Relaxed surfaces of CaH3B3O7 (P21/c)

Miller indices refer to the conventional cell with roughly a = 7.2 Å, b = 8.1 Å, c = 8.4 Å, beta = 98.3°. A slab's termination, or an adsorbate's site, needn't be the most stable one. Unless it was free, the lattice is the bulk crystal's, which may come from another functional.

A (001) slab (24 B, 8 Ca, 24 H and 56 O atoms), relaxed in r2SCAN:
112
Lattice="7.2244 0 0 0 8.1133 0 0 0 33.4839" pbc="T T F"
H 4.199 3.796 7.482
H 1.007 0.661 7.791
O 4.666 3.982 8.297
O 0.286 0.379 8.357
H 5.904 1.635 8.679
O 3.047 2.349 9.21
O 5.393 1.926 9.444
B 4.366 2.959 9.371
Ca 5.269 5.831 9.648
B 0.783 0.236 9.714
O 1.998 7.528 9.77
B 2.087 2.474 10.17
O 1.052 1.581 10.359
O 6.891 7.701 10.476
O 4.523 3.704 10.631
O 3.238 5.708 10.585
B 2.147 6.549 10.697
O 2.139 3.56 11.029
B 3.36 4.333 11.238
Ca 6.135 1.693 11.606
H 3.276 0.42 11.663
O 6.187 5.822 11.708
O 1.288 6.4 11.747
B 7.185 6.937 11.687
H 6.588 4.959 12.031
H 0.889 3.61 12.052
O 4.001 0.355 12.296
O 0.028 3.597 12.556
O 3.634 4.522 12.666
O 6.856 7.788 12.888
H 4.382 3.111 13.244
H 2.789 4.454 13.179
B 3.721 1.199 13.531
O 2.421 1.82 13.479
O 4.765 2.248 13.549
Ca 4.754 6.427 13.558
H 0.335 7.759 13.552
B 0.279 3.734 14.001
O 1.541 4.465 14.216
B 1.474 1.554 14.41
O 0.394 2.376 14.612
O 6.375 4.421 14.629
O 3.935 0.365 14.71
O 2.694 6.429 14.775
B 1.609 5.611 14.966
O 1.543 0.403 15.155
B 2.814 7.8 15.361
Ca 5.527 2.368 15.794
H 2.733 3.67 15.79
B 6.578 5.253 15.811
O 5.539 6.306 15.776
O 0.654 5.873 15.891
H 5.916 7.172 16.093
H 0.252 0.37 16.184
O 3.444 3.697 16.444
O 6.623 0.434 16.683
O 3.092 7.679 16.801
O 6.271 4.416 17.04
H 2.239 7.743 17.3
H 3.8 0.942 17.391
O 1.837 2.241 17.593
O 4.176 1.807 17.708
B 3.137 2.861 17.673
H 6.982 4.443 17.694
Ca 4.188 5.745 17.69
B 6.901 0.314 18.123
O 0.948 7.71 18.329
B 0.881 2.502 18.518
O 7.021 1.685 18.709
O 5.78 7.749 18.774
O 3.34 3.692 18.855
O 2.096 5.737 18.872
B 1.017 6.56 19.074
O 0.949 3.648 19.268
B 2.212 4.379 19.483
H 2.156 0.354 19.932
Ca 4.961 1.686 19.926
O 4.951 5.866 19.934
O 0.069 6.293 20.005
B 5.994 6.915 19.953
H 5.333 5.002 20.24
H 6.926 3.659 20.305
O 2.859 0.325 20.595
O 6.082 3.591 20.818
O 2.463 4.516 20.928
O 5.714 7.758 21.188
H 1.601 4.503 21.431
H 3.128 3.154 21.453
O 1.203 1.713 21.737
B 2.53 1.176 21.797
O 3.528 2.291 21.776
H 6.439 7.693 21.821
Ca 3.58 6.421 21.878
B 6.355 3.78 22.246
O 0.352 4.554 22.455
B 0.344 1.564 22.786
O 6.477 2.406 22.899
O 5.192 4.41 22.853
O 2.825 0.412 23.008
O 1.439 6.532 23.124
B 0.403 5.64 23.314
O 0.492 0.586 23.714
Ca 4.446 2.282 23.836
B 1.708 7.877 23.77
O 4.323 6.188 24.04
B 5.349 5.154 24.113
O 6.668 5.765 24.274
H 3.811 6.478 24.804
O 2.205 7.734 25.126
O 5.049 4.131 25.186
H 1.483 7.452 25.693
H 5.516 4.317 26.001

A (001) slab (24 B, 8 Ca, 24 H and 56 O atoms), relaxed in r2SCAN with the first 66 atoms held:
112
Lattice="7.2244 0 0 0 8.1133 0 0 0 33.4839" pbc="T T F"
O 1.257 6.3 11.749
H 6.514 4.992 11.958
H 0.851 3.674 12.056
O 4.031 0.368 12.303
O 7.223 3.609 12.556
O 3.675 4.504 12.656
O 6.868 7.745 12.909
H 2.823 4.44 13.156
H 4.385 3.121 13.254
B 3.721 1.201 13.535
O 2.417 1.813 13.463
Ca 4.776 6.431 13.54
O 4.758 2.257 13.574
H 0.352 7.716 13.566
B 0.271 3.74 13.996
O 1.542 4.46 14.2
B 1.468 1.55 14.397
O 0.388 2.373 14.596
O 6.375 4.422 14.637
O 3.931 0.366 14.711
O 2.694 6.429 14.752
B 1.614 5.607 14.951
O 1.541 0.404 15.148
B 2.811 7.796 15.352
Ca 5.531 2.374 15.808
H 2.731 3.66 15.782
B 6.586 5.258 15.812
O 5.548 6.314 15.774
O 0.665 5.87 15.884
H 5.922 7.178 16.094
H 0.259 0.383 16.192
O 3.439 3.689 16.439
O 6.632 0.448 16.692
O 3.083 7.666 16.792
O 6.276 4.425 17.045
H 2.232 7.73 17.292
H 3.793 0.935 17.39
O 1.825 2.244 17.599
O 4.167 1.8 17.71
B 3.129 2.856 17.671
H 6.984 4.454 17.702
Ca 4.184 5.739 17.676
B 6.904 0.317 18.132
O 0.95 7.709 18.336
B 0.877 2.506 18.533
O 7.021 1.684 18.732
O 3.34 3.691 18.847
O 5.784 7.748 18.773
O 2.102 5.741 18.888
B 1.022 6.563 19.087
O 0.949 3.653 19.284
B 2.219 4.374 19.488
H 2.139 0.397 19.918
Ca 4.939 1.682 19.944
O 4.957 5.856 19.91
B 5.994 6.912 19.948
O 0.074 6.3 20.02
H 5.331 4.992 20.23
H 6.892 3.674 20.328
O 2.847 0.368 20.575
O 6.04 3.609 20.828
O 2.492 4.504 20.927
O 5.684 7.745 21.18
H 1.64 4.44 21.428
H 3.201 3.121 21.526
O 1.234 1.813 21.735
H 4.717 3.558 7.394
H 4.225 7.848 7.635
O 4.706 3.935 8.275
O 4.933 7.677 8.258
H 5.132 0.968 8.885
O 3.023 2.387 9.155
B 4.388 2.916 9.325
O 5.329 1.839 9.388
Ca 5.22 5.891 9.393
B 2.099 2.592 10.09
O 2.167 7.776 10.147
B 0.994 0.376 10.235
O 0.976 1.74 10.211
O 4.535 3.677 10.603
O 3.26 5.724 10.601
O 7.044 7.84 10.556
B 2.218 6.557 10.832
O 2.156 3.598 11.012
B 3.409 4.332 11.216
Ca 5.997 1.797 11.54
H 3.373 0.432 11.599
O 6.157 5.865 11.611
B 7.182 6.907 11.713
B 2.533 1.206 21.771
O 3.559 2.248 21.873
Ca 3.719 6.316 21.943
H 6.342 7.682 21.885
B 6.306 3.781 22.267
O 0.335 4.515 22.472
B 0.273 1.556 22.652
O 2.672 0.273 22.927
O 6.455 2.389 22.883
O 5.18 4.436 22.881
B 1.497 7.738 23.248
O 0.324 0.338 23.337
O 1.515 6.373 23.273
B 0.392 5.521 23.394
Ca 4.495 2.222 24.091
O 4.386 6.275 24.096
B 5.327 5.198 24.159
O 6.692 5.726 24.329
H 4.583 7.146 24.599
O 4.782 0.436 25.226
O 5.009 4.179 25.209
H 5.49 0.265 25.849
H 4.998 4.556 26.09

A (111) slab (36 B, 12 Ca, 36 H and 84 O atoms), relaxed in r2SCAN:
168
Lattice="10.8636 0 0 -5.2723 10.3852 0 0 0 29.7436" pbc="T T F"
O 5.871 9.684 7.17
H 0.886 0.029 7.32
O 4.681 7.985 8.267
B 5.552 9.04 8.327
H 2.299 7.935 8.642
H 4.833 5.682 8.661
H 3.469 0.552 9.183
O 1.997 1.3 9.242
O 4.385 0.18 9.271
H 1.428 0.521 9.409
B 4.131 7.427 9.445
O 2.635 7.508 9.437
H -0.707 5.481 9.504
O 4.41 5.913 9.493
O -0.059 6.203 9.451
O -4.758 9.417 9.521
O 7.61 0.584 9.896
B -0.588 2.87 10.009
O 0.726 3.238 9.954
O -1.515 3.935 9.978
Ca 1.983 5.261 9.981
Ca 5.773 1.762 10.073
O -0.008 8.502 10.114
O 9.832 1.621 10.18
B 1.841 2.268 10.281
O 3.052 3.106 10.401
B -0.836 9.644 10.397
B -0.3 7.171 10.519
B 8.518 1.245 10.697
O 4.573 7.976 10.719
B 8.276 3.804 10.825
B 5.833 8.736 10.763
O -2.172 9.334 10.867
O -1.691 7.018 11.03
B -2.602 8.063 10.957
H -2.553 5.747 11.123
O 6.932 7.728 11.058
O 7.821 2.601 11.241
Ca 2.051 9.066 11.213
O 7.686 4.964 11.294
O 5.203 0.034 11.532
O 5.101 3.515 11.536
H 0.701 0.126 11.631
O 1.506 1.611 11.589
O 0.724 6.843 11.643
B 3.62 3.479 11.678
Ca 5.504 5.909 11.691
O 5.797 9.693 11.882
H 9.606 0.071 12.011
O 8.721 0.512 11.992
O 3.219 4.935 11.977
H 4.633 0.221 12.288
H 5.501 3.274 12.414
O -0.362 4.97 12.622
B 2.361 1.634 12.657
B 0.51 6.012 12.711
H 0.106 2.565 12.84
O 3.276 2.629 12.781
H 2.788 5.053 12.834
H 8.211 4.568 13.086
H -1.912 7.462 13.214
O 5.072 7.275 13.537
H 4.169 7.699 13.495
O 2.678 8.408 13.511
O 2.246 0.66 13.625
O -0.342 2.773 13.674
H 2.13 7.612 13.717
Ca 8.184 1.834 13.823
B -0.75 4.225 13.789
O 1.264 6.191 13.843
O 8.624 4.219 13.893
O 6.023 2.855 13.973
O -2.408 7.668 14.016
H 5.394 2.107 14.128
Ca -4.411 9.147 14.082
O 5.959 5.227 14.31
O 4.56 0.67 14.35
B 0.187 10.025 14.421
O 1.522 10.342 14.388
O -0.255 8.743 14.514
B 2.624 9.355 14.629
B 5.188 6.399 14.726
O 3.882 10.095 14.695
B 3.169 0.538 14.802
B 5.719 3.921 14.941
O -0.266 4.75 15.049
B -1.572 8.445 15.018
B 0.992 5.49 15.114
O 3.87 6.101 15.23
B 3.429 4.819 15.323
O 4.328 3.789 15.393
O 2.094 4.502 15.355
O -2.343 9.618 15.434
H 3.494 2.352 15.616
Ca -2.837 5.698 15.662
O 6.024 7.176 15.727
O 2.866 1.604 15.771
O 0.264 0.24 15.851
Ca 0.704 2.626 15.92
O 2.352 8.654 15.901
B 9.638 0.235 15.955
H 1.486 7.232 16.026
O 9.23 1.686 16.07
O 6.642 3.799 16.119
O 0.937 6.437 16.232
H -0.553 7.145 16.249
O -1.456 7.569 16.207
H 5.528 7.382 16.53
H -4.595 10.277 16.657
H 8.782 1.894 16.904
H 0.828 9.792 16.91
O 5.613 1.83 16.963
B 3.106 8.832 17.032
B 6.527 2.825 17.087
O 3.978 9.874 17.122
H 3.388 1.185 17.329
H 4.255 4.238 17.456
H -0.718 4.388 17.732
O 0.168 3.947 17.752
O 0.397 9.91 17.767
O -2.181 5.151 17.861
B 5.268 0.981 18.066
H 8.187 4.333 18.112
O 2.892 8.002 18.101
Ca -1.888 8.935 18.053
O 3.787 0.944 18.208
O 7.382 2.848 18.155
O 3.685 4.425 18.211
O -4.07 9.881 18.45
O 1.067 1.858 18.503
Ca 1.565 5.779 18.531
H 6.169 9.097 18.62
O -3.316 7.116 18.686
O 5.307 7.827 18.713
B 6.218 6.781 18.787
B 0.612 0.655 18.918
O 5.787 5.51 18.877
B 0.37 3.214 19.046
B -2.217 6.108 18.981
O -0.957 6.869 19.025
B 3.916 7.673 19.225
O 5.836 1.353 19.342
B 4.451 5.2 19.346
B 7.047 2.191 19.462
O -0.944 2.838 19.564
O 3.624 6.342 19.629
B 9.476 1.589 19.735
Ca 3.115 2.697 19.671
O 10.403 0.524 19.766
O 8.162 1.221 19.789
O 1.278 3.875 19.848
Ca 1.633 9.584 19.762
O -2.49 5.427 20.223
H 4.323 9.363 20.24
H 7.461 3.939 20.334
O 0.981 7.336 20.306
B -0.515 7.418 20.299
O 3.675 8.641 20.293
O -0.794 8.931 20.251
O 6.891 3.16 20.501
O 4.503 4.279 20.472
H 5.419 3.907 20.56
H 1.317 6.91 21.102
H -1.217 9.162 21.082
B -1.936 5.805 21.417
O -1.065 6.859 21.476
H 8.002 4.43 22.423
O -2.255 5.16 22.573

A (110) slab (24 B, 8 Ca, 24 H and 56 O atoms), relaxed in r2SCAN:
112
Lattice="8.3561 0 0 -1.0231 10.8153 0 0 0 25.5433" pbc="T T F"
H 3.742 7.001 7.003
O 3.08 6.318 7.174
O 4.493 10.125 7.746
B 1.949 6.738 7.791
O 5.458 8.014 7.812
O 1.712 8.082 8.055
O -0.114 2.852 8.239
O 1.081 5.772 8.208
H 3.696 10.543 8.176
H 6.781 0.352 8.295
H 4.065 2.017 8.312
O 4.19 2.976 8.278
H 5.768 7.276 8.348
B 0.121 1.601 8.542
B 4.856 9.034 8.495
O 1.458 1.234 8.821
Ca 2.116 3.651 8.824
O 7.519 0.635 8.887
B 2.225 0.078 9.011
O 7.14 5.599 9.009
B 0.777 8.402 9.003
O 3.525 0.141 9.123
Ca 6.188 3.399 9.207
B 0.147 5.973 9.325
O 0.45 9.714 9.28
H 6.549 6.042 9.657
O 0.167 7.425 9.736
O 4.633 9.057 9.856
O 0.704 5.12 10.394
O 5.261 6.81 10.443
H 7.257 8.075 10.626
O 4.775 4.555 10.751
B 5.229 8.19 10.895
Ca 8.346 0.008 11.037
B 4.451 5.858 10.999
O 2.837 3.145 11.088
O 5.052 2.223 11.2
O 6.626 8.624 11.152
Ca 3.195 10.402 11.227
H 1.516 7.732 11.293
O 7.46 2.325 11.408
H 2.399 1.648 11.458
B 4.232 3.391 11.505
O 2.13 0.712 11.708
H 2.237 3.632 11.705
B 0.315 5.14 11.702
O 3.38 6.219 11.754
O 2.054 8.266 11.894
O 6.259 0.36 12.016
B 6.175 1.855 12.042
H 7.98 2.878 12.006
O 7.586 5.842 12.122
O 4.462 8.364 12.134
B 3.282 7.519 12.357
O 1.034 4.388 12.594
H 7.152 8.076 12.624
H 6.491 0.024 12.919
O 4.252 3.713 12.949
B 2.005 0.582 13.186
O 6.057 2.258 13.421
O -0.198 10.552 13.409
H 5.663 5.222 13.537
B 7.467 6.246 13.501
O 7.384 7.741 13.528
O 2.21 10.65 13.649
O 1.907 1.882 13.789
B 4.972 2.961 13.841
H 3.05 4.469 13.838
O 3.157 7.389 13.835
B 1.055 4.709 14.038
O 6.183 5.775 14.136
H 2.888 6.453 14.085
H 3.77 0.369 14.25
O 0.234 5.877 14.343
Ca 1.069 8.514 14.316
O 5.994 10.292 14.392
B 0.835 2.243 14.544
O 2.45 4.956 14.456
Ca 5.297 8.092 14.507
B -0.966 10.726 14.648
O 0.512 3.546 14.793
H 6.386 0.025 14.917
O 0.025 1.291 15.1
O 4.583 2.98 15.15
O -0.369 9.859 15.687
O 5.12 0.676 15.807
H 7.094 2.059 15.886
B 5.14 2.128 16.219
Ca 7.455 4.702 16.337
O 3.814 9.202 16.263
O 1.762 7.96 16.42
O 6.503 2.502 16.535
B 3.061 8.023 16.532
B 3.486 10.514 16.54
Ca 3.17 4.45 16.719
O 3.829 6.867 16.723
O 6.123 7.466 16.656
B 5.165 6.5 17.002
B -0.592 9.882 17.048
H 7.874 0.825 17.195
H 1.222 6.084 17.231
H 6.862 7.748 17.249
O 4.206 2.329 17.336
O 1.097 5.124 17.265
O 5.4 5.248 17.305
H 0.568 8.373 17.368
O 3.574 0.019 17.488
O 8.185 0.086 17.732
B 3.337 1.362 17.752
O -0.229 8.791 17.797
O 2.207 1.783 18.369
H 1.545 1.099 18.54

A (101) slab (36 B, 12 Ca, 36 H and 84 O atoms), relaxed in r2SCAN:
168
Lattice="8.1133 0 0 0 11.7947 0 0 0 32.8687" pbc="T T F"
H 0.629 4.583 7.641
O 0.207 5.442 7.604
O 7.971 7.535 8.663
H 0.855 11.566 8.702
B 0.398 6.147 8.816
O 6.206 9.05 8.777
B 6.676 7.803 8.994
H 5.306 9.15 9.145
O 1.797 6.43 9.187
H 3.816 2.251 9.256
Ca 1.617 8.896 9.276
O 1.462 11.111 9.288
O 5.919 6.83 9.616
O 2.411 4.177 9.715
B 2.609 5.531 9.804
O 7.822 5.459 9.98
O 3.783 8.67 9.971
B 6.492 5.691 10.148
H 3.93 7.712 10.145
O 3.75 2.204 10.213
O 3.626 6.028 10.549
B 2.905 3.329 10.753
O 5.725 4.835 10.909
H 0.945 2.938 10.954
O 4.313 10.75 10.977
Ca 2.374 0.27 11.133
O 6.238 0.416 11.089
B 3.779 9.443 11.224
O 1.736 2.656 11.425
H 7.123 0.229 11.457
B 4.376 5.231 11.477
O 2.302 9.658 11.59
Ca 5.646 2.56 11.743
O 3.662 3.984 11.82
H 0.244 5.592 11.756
B 5.262 11.411 11.841
O 1.724 7.486 12.327
O 4.466 8.705 12.288
B 1.513 8.825 12.357
O 0.466 0.184 12.538
H 4.473 6.985 12.456
O 4.44 0.678 12.633
O 0.328 5.529 12.729
O 4.587 6.036 12.698
O 5.945 10.506 12.748
B 5.653 9.187 12.811
H 0.365 11.023 12.768
O 0.475 9.37 13.038
B 1.16 6.628 13.337
O 7.717 2.243 13.435
O 6.464 8.27 13.439
H 4.477 0.534 13.587
H 3.113 5.992 13.596
B 0.303 0.983 13.749
Ca 1.691 3.653 13.664
O 5.85 3.653 13.776
B 7.812 8.596 14.007
O 2.253 5.95 14.083
Ca 6.445 5.939 14.154
H 3.718 8.987 14.248
O 1.665 1.343 14.282
H 4.993 3.605 14.282
O 0.362 7.333 14.343
B 6.928 2.914 14.475
O 7.692 0.211 14.778
B 2.499 0.441 14.897
O 2.267 10.899 14.877
H 7.707 10.358 14.972
O 3.583 3.524 15.131
O 7.793 3.965 15.132
O 3.71 8.937 15.214
O 7.641 9.403 15.227
B 6.56 0.689 15.387
O 6.329 2.025 15.436
H 3.634 2.563 15.373
O 3.626 0.927 15.512
B 2.862 10.021 15.855
O 4.439 5.578 16.009
O 5.714 11.58 15.978
H 7.758 3.906 16.096
H 0.931 9.343 16.11
Ca 2.375 7.006 16.208
B 3.747 4.337 16.346
O 6.315 6.974 16.272
B 4.366 0.148 16.522
O 1.798 9.306 16.597
Ca 5.739 9.274 16.661
H 0.355 0.579 16.773
H 7.182 6.936 16.758
O 2.4 4.7 16.891
O 3.674 10.701 16.86
B 5.252 6.259 17.013
O 1.784 2.46 17.433
O 4.487 3.558 17.357
H 4.479 1.921 17.496
B 1.553 3.796 17.481
O 0.473 6.876 17.641
O 0.32 0.52 17.737
O 4.53 0.961 17.737
O 4.403 7.342 17.655
H 0.406 5.922 17.897
B 5.614 4.044 17.972
O 5.846 5.381 17.991
O 0.421 4.274 18.091
B 1.185 1.57 18.394
O 7.751 8.947 18.525
H 3.121 0.88 18.587
O 6.449 3.141 18.587
H 4.395 7.292 18.621
Ca 1.668 10.34 18.715
O 5.86 10.329 18.785
B 0.302 7.683 18.862
O 2.263 0.832 19.093
B 7.81 3.502 19.119
Ca 6.423 0.832 19.205
H 3.636 3.951 19.282
H 5 10.288 19.273
O 0.396 2.242 19.433
O 1.649 8.01 19.43
B 6.954 9.651 19.532
O 7.638 6.91 19.83
H 7.749 5.257 20.1
O 2.169 5.773 20.12
B 2.46 7.092 20.057
O 7.786 10.751 20.14
O 3.673 3.807 20.235
O 3.527 10.244 20.171
O 7.647 4.301 20.331
H 3.64 9.295 20.412
B 6.6 7.455 20.512
O 6.39 8.794 20.542
O 3.647 7.574 20.581
O 4.451 0.501 21.049
B 2.851 4.869 21.027
Ca 2.468 1.925 21.126
H 7.869 10.687 21.112
O 5.812 6.621 21.279
O 6.378 1.829 21.444
H 0.99 4.256 21.411
B 3.738 11.048 21.392
B 4.334 6.836 21.645
Ca 5.739 4.215 21.736
O 1.875 4.069 21.779
H 7.169 1.547 21.915
O 3.801 5.53 21.892
O 2.388 11.445 21.96
B 5.209 1.156 22.116
O 4.488 10.252 22.319
O 4.363 2.281 22.656
H 4.183 8.567 22.723
B 1.622 10.589 22.721
O 4.33 7.609 22.898
O 0.291 10.82 22.889
B 5.505 10.749 23.064
O 5.702 0.307 23.154
O 2.194 9.45 23.253
H 4.297 2.234 23.613
O 6.651 5.169 23.58
Ca 6.496 7.384 23.592
H 2.807 7.129 23.724
O 6.316 9.85 23.682
B 1.437 8.477 23.875
O 1.908 7.23 24.092
B 7.715 10.132 24.053
H 7.258 4.714 24.166
O 0.142 8.745 24.206
H 7.484 11.697 25.227
O 7.906 10.837 25.264

A (100) slab (24 B, 8 Ca, 24 H and 56 O atoms), relaxed in r2SCAN with the first 64 atoms held:
112
Lattice="8.1133 0 0 0 8.3561 0 0 0 31.2477" pbc="T T F"
B 2.506 0.291 11.937
B 1.55 4.469 11.937
O 7.709 0.085 11.982
O 4.46 4.263 11.982
O 3.653 1.023 12.115
O 0.404 5.201 12.115
B 6.563 0.818 12.159
B 5.607 4.996 12.159
O 1.813 3.41 12.744
O 2.244 7.588 12.744
H 4.44 3.048 13.102
H 7.73 7.226 13.102
O 5.741 0.468 13.2
O 6.429 4.647 13.2
B 4.374 1.046 13.401
H 0.397 1.483 13.382
B 7.796 5.224 13.401
H 3.66 5.661 13.382
O 4.504 2.432 13.875
O 7.666 6.61 13.875
B 1.201 3.297 14.045
B 2.856 7.475 14.045
O 0.368 2.033 14.177
O 3.689 6.211 14.177
O 3.691 0.252 14.419
O 0.366 4.431 14.419
H 3.121 2.924 14.662
H 0.935 7.102 14.662
O 2.257 3.188 15.077
Ca 6.431 3.151 15.089
Ca 5.739 7.329 15.089
O 1.8 7.366 15.077
Ca 1.682 1.112 16.158
O 5.856 1.076 16.171
Ca 2.374 5.29 16.158
O 6.314 5.254 16.171
H 4.992 1.339 16.586
H 7.178 5.517 16.586
O 4.422 4.011 16.828
O 7.748 8.189 16.828
O 7.745 2.23 17.071
O 4.425 6.408 17.071
B 6.912 0.967 17.203
B 5.258 5.145 17.203
O 3.609 1.831 17.373
O 0.448 6.009 17.373
B 3.74 3.218 17.847
B 0.317 7.396 17.847
H 7.716 2.781 17.865
H 4.454 6.959 17.865
O 2.373 3.795 18.047
O 1.684 7.973 18.047
H 3.674 1.215 18.145
H 0.383 5.393 18.145
O 6.3 0.854 18.504
O 5.87 5.032 18.504
O 4.46 3.24 19.133
B 1.55 3.445 19.088
O 7.709 7.418 19.133
B 2.506 7.624 19.088
O 3.653 0 19.266
B 5.607 3.973 19.311
O 0.404 4.178 19.266
B 6.563 8.151 19.311
H 0.781 4.031 7.492
H 3.276 8.209 7.492
O 1.516 4.021 8.112
O 2.54 8.199 8.112
Ca 1.936 1.904 8.915
Ca 2.121 6.082 8.915
O 6.258 2.583 9.015
O 5.912 6.761 9.015
H 5.385 2.918 9.289
H 6.785 7.096 9.289
O 7.88 1.031 9.71
O 4.29 5.209 9.71
B 6.783 1.801 9.985
B 5.387 5.979 9.985
O 3.689 2.924 10.151
O 0.368 7.102 10.151
B 0.348 0.099 10.708
B 3.708 4.277 10.708
O 1.695 0.634 10.901
H 3.821 2.271 10.881
O 2.362 4.812 10.901
H 0.236 6.449 10.881
O 6.213 1.783 11.25
O 5.957 5.961 11.25
O 1.9 2.48 19.997
O 2.156 6.658 19.997
O 6.419 3.63 20.347
O 5.751 7.808 20.347
H 4.293 1.992 20.367
H 7.877 6.17 20.367
B 7.765 4.164 20.54
B 4.405 8.342 20.54
O 4.424 1.34 21.097
O 7.746 5.518 21.097
B 1.33 2.463 21.263
B 2.727 6.641 21.263
O 0.234 3.233 21.538
O 3.823 7.411 21.538
H 2.728 1.346 21.958
H 1.328 5.524 21.958
O 1.856 1.681 22.233
O 2.201 5.859 22.233
Ca 6.178 2.359 22.333
Ca 5.992 6.537 22.333
O 6.597 0.242 23.136
O 5.573 4.42 23.136
H 7.333 0.233 23.756
H 4.837 4.411 23.756

A (011) slab (24 B, 8 Ca, 24 H and 56 O atoms), relaxed in r2SCAN with the first 66 atoms held:
112
Lattice="7.2244 0 0 1.1834 11.5866 0 0 0 30.1532" pbc="T T F"
O 2.366 11.196 11.826
O 5.45 5.332 11.896
O 4.469 2.487 11.989
H 6.751 10.357 11.966
H 2.626 6.342 12.068
H 4.598 5.02 12.292
H 0.473 1.006 12.394
O 2.755 8.875 12.372
O 4.859 0.166 12.535
O 1.774 6.03 12.465
B 3.389 2.922 12.716
O 7.324 1.839 12.788
H 5.19 11.35 12.839
B 2.638 10.26 12.927
O 3.317 4.26 13.009
O 2.44 2.071 13.182
Ca 7.898 8.01 13.222
O 0.926 3.975 13.341
H 6.16 5.873 13.302
B 2.047 4.911 13.38
B 1.136 2.551 13.568
O 3.909 10.619 13.585
O 1.518 10.281 13.864
O 6.534 6.25 14.143
H 5.098 8.929 14.121
O 4.192 6.64 14.383
Ca 5.959 0.884 14.529
O 5.806 8.48 14.602
H 4.506 3.692 14.688
O 2.163 5.44 14.776
B 5.496 7.017 14.87
B 3.981 10.886 14.929
O 0.827 2.255 15.026
O 5.214 3.202 15.127
B 3.244 6.157 15.224
B 1.728 10.026 15.283
O 3.878 0.017 15.377
H 1.535 1.765 15.465
Ca 7.306 4.573 15.624
O 1.419 8.563 15.551
O 3.032 10.403 15.771
H 2.127 8.114 16.032
O 7.915 10.793 16.01
O 5.707 6.763 16.289
B 4.905 2.906 16.585
O 3.316 6.424 16.568
B 3.994 0.546 16.773
O 5.115 1.482 16.812
Ca 6.551 9.033 16.932
H 8.289 11.17 16.851
O 3.601 3.386 16.971
O 2.724 1.197 17.145
B 4.586 6.783 17.226
H 2.034 5.694 17.314
B 2.652 2.535 17.438
O 5.942 3.618 17.366
O 1.182 5.291 17.618
O 5.45 11.013 17.688
H 5.568 4.451 17.759
O 4.469 8.169 17.782
H 1.442 0.437 17.861
H 4.598 10.701 18.085
O 1.572 2.969 18.164
H 7.697 6.687 18.187
O 0.591 0.125 18.258
O 4.859 5.847 18.327
H 5.705 0.514 7.378
O 6.179 0.746 8.178
H 5.501 3.413 8.238
O 3.931 1.307 8.653
H 5.715 9.285 8.82
O 1.853 0.124 9.049
B 5.278 1.516 9.051
O 5.681 2.981 9.073
B 2.978 0.688 9.449
O 6.48 9.203 9.394
Ca 1.136 10.94 9.768
O 5.636 1.097 10.452
O 3.281 0.703 10.835
B 6.132 8.872 10.765
O 6.313 7.394 11.094
Ca 6.461 3.268 11.196
O 4.788 9.296 11.152
B 4.528 1.062 11.41
B 5.258 6.632 11.398
O 3.964 7.099 11.399
H 2.045 0 11.483
B 3.829 8.486 11.626
O 7.142 9.528 11.594
B 3.396 8.558 18.527
O 7.307 7.515 18.559
B 1.513 4.395 18.743
H 3.996 5.457 18.67
O 3.26 9.944 18.754
B 1.966 10.411 18.756
Ca 6.804 2.189 18.957
O 2.437 7.748 19.001
O 8.135 9.649 19.059
O 2.76 4.754 19.319
B 1.093 8.172 19.388
O 7.63 4.36 19.702
Ca 6.088 6.104 20.385
B 3.063 4.769 20.705
O 7.969 7.84 20.759
O 0.36 2.476 21.08
B 0.763 3.941 21.102
O 4.188 5.333 21.104
H 1.509 7.758 21.333
O 2.11 4.15 21.5
H 0.54 2.044 21.916
O 7.087 4.711 21.975
H 7.56 4.943 22.775
